Relaxed structures: Pnma PbCl2(001) on R-3m Ca2AsI(0001)

1 cell of PbCl2(001) on 2 of Ca2AsI(0001), with [010] along [11-20]; the film is strained by +0.1% and −3.4% in the plane and +1.9% along its normal. The learned potential PET-MAD placed the film on the substrate, for up to three pairs of terminations. DFT then relaxed up to 6 Å on each side of the interface, with the rest of the substrate held and the rest of the film rigid, and the same atoms of each slab alone.

The interface (6 As, 12 Ca, 16 Cl, 6 I and 8 Pb atoms), relaxed in r2SCAN+rVV10:
48
Lattice="-2.186 3.7862 0 -6.5579 -3.7862 0 0 0 53.76" pbc="T T F"
I -2.314 1.185 6.767
Ca -2.337 3.697 8.781
Ca -4.257 0.061 8.973
As -6.56 -1.265 10.201
As -4.376 2.517 10.46
Ca -6.616 1.226 11.726
Ca -2.135 1.288 11.808
I -4.372 0 14.018
I 0 0 14.018
Ca -6.558 -1.262 16.276
Ca -2.186 -1.262 16.276
As -4.372 -2.524 17.719
As -2.186 1.262 17.719
Ca -4.372 0 19.162
Ca 0 0 19.162
I -6.558 -1.262 21.421
I -2.186 -1.262 21.421
Ca -4.356 -2.512 23.675
Ca -2.157 1.282 23.681
As -6.509 -3.755 25.114
As -4.373 0.003 25.125
Ca -2.138 -1.23 26.509
Ca -6.553 -1.256 26.613
I -2.254 1.228 28.506
Cl -5.804 -0.819 29.509
Pb -6.29 -3.623 30.593
Cl -2.495 -1.432 30.86
Cl -1.611 1.603 32.262
Pb -4.142 0.141 32.462
Cl -4.889 -2.813 32.988
Cl -1.513 -0.865 34.674
Pb -7.432 -1.763 35.211
Cl -4.788 -0.232 35.418
Cl -5.564 -3.207 36.846
Pb -2.922 -1.674 37.048
Cl -2.297 1.215 37.612
Cl -5.581 -0.681 39.258
Pb -6.197 -3.571 39.827
Cl -2.283 -1.304 40.033
Cl -1.513 1.658 41.455
Pb -4.155 0.131 41.66
Cl -4.766 -2.743 42.207
Cl -1.559 -0.894 43.897
Cl -4.895 -0.291 44.63
Pb -7.458 -1.769 44.654
Pb -2.924 -1.677 46.144
Cl -5.638 -3.248 46.277
Cl -2.499 1.09 46.893

The strained slab of Pnma PbCl2(001) alone (16 Cl and 8 Pb atoms), relaxed in r2SCAN+rVV10:
24
Lattice="-2.186 3.7862 0 -6.5579 -3.7862 0 0 0 30.24" pbc="T T F"
Cl -5.792 -0.808 6.664
Cl -2.376 -1.36 7.281
Pb -6.216 -3.575 7.411
Pb -4.194 0.119 8.908
Cl -1.632 1.595 8.923
Cl -4.855 -2.793 9.659
Cl -1.513 -0.861 11.344
Pb -7.46 -1.774 11.894
Cl -4.816 -0.243 12.101
Cl -5.592 -3.218 13.529
Pb -2.95 -1.685 13.731
Cl -2.325 1.204 14.295
Cl -5.609 -0.692 15.94
Pb -6.225 -3.582 16.51
Cl -2.311 -1.315 16.716
Cl -1.541 1.646 18.137
Pb -4.183 0.12 18.343
Cl -4.794 -2.754 18.89
Cl -1.587 -0.906 20.579
Pb -7.486 -1.781 21.337
Cl -4.923 -0.303 21.312
Pb -2.952 -1.688 22.827
Cl -5.665 -3.259 22.959
Cl -2.527 1.079 23.576
